Y2Mn2ReNiSi4 (I-4)

This crystal was built from Y2Mn3RuSi4 (P-4m2; itself a constructed crystal) by replacing Ru by Ni, then replacing 33.3% of the Mn by Re in an ordered pattern.

Method
Our DFT code relaxed the cell in r2SCAN, with our DFT code's soft PAW datasets, plane waves to 500 eV, Gaussian smearing of 0.1 eV. A copy was also relaxed with the hybrid HSE06 (our DFT code).

Computing times, on virtual CPUs of a shared AMD EPYC server
Method | k-points | One run
r2SCAN (our DFT code) | 6×6×6 | 5.3 min on 4 CPUs
r2SCAN (our DFT code, second run) | 6×6×6 | 2.6 min on 2 CPUs
HSE06 (our DFT code) | 6×6×6 | 3.5 min on 16 CPUs
One run is the wall time to compute the 20-atom cell from scratch, at fixed geometry with those k-points, plus any analysis of its bands, orbitals and charges, which differs between methods.

r2SCAN tends to overstate a metal's moments. The formation energy's elemental references include antiferromagnetic fcc Mn. HSE06 tends to make a metal's bands too wide and its moments too large, so a GGA is often nearer to measurement. Bulk Y2Mn2ReNiSi4 was computed with parallel spins. At its relaxed geometry under PBEsol, one antiparallel start ends about 85 meV per magnetic atom higher, and no other order was tried. That test may not hold for r2SCAN, which finds much larger moments.

Structure
Tetragonal, I-4 (No. 82), with a = 5.622 Å, c = 20.626 Å
Si 8g (0.246, 0.254, 0.3134), 8g (0.250, 0.254, 0.4318)
Re 2a (0, 0, 0), 2c (0, 1/2, 1/4)
Mn 2b (0, 0, 1/2), 4f (1/2, 0, 0.0008), 2d (1/2, 0, 1/4)
Y 8g (0.252, 0.248, 0.1278)
Ni 4e (0, 0, 0.2505)

Stability
At 0 K, the machine-learned potential SevenNet-l3i5 finds no imaginary vibration in a supercell of 80 atoms. Its r2SCAN energy of mixing from Y2Mn3NiSi4 and Y2Re3NiSi4 in the P-4m2 structure is −18 meV/atom.

Properties
Property | Method and value
Formation energy (eV/atom) | r2SCAN gives −0.684, HSE06 gives −0.650
Spin moment per atom (μB) | r2SCAN gives 0.65, HSE06 gives 0.76
Volume per atom (Å³) | r2SCAN gives 16.30, HSE06 gives 16.70

It has no band gap in r2SCAN. It has none in HSE06 either. VdW-DF2 in the program VASP disagrees on the spin moment per atom, giving 0.39 μB.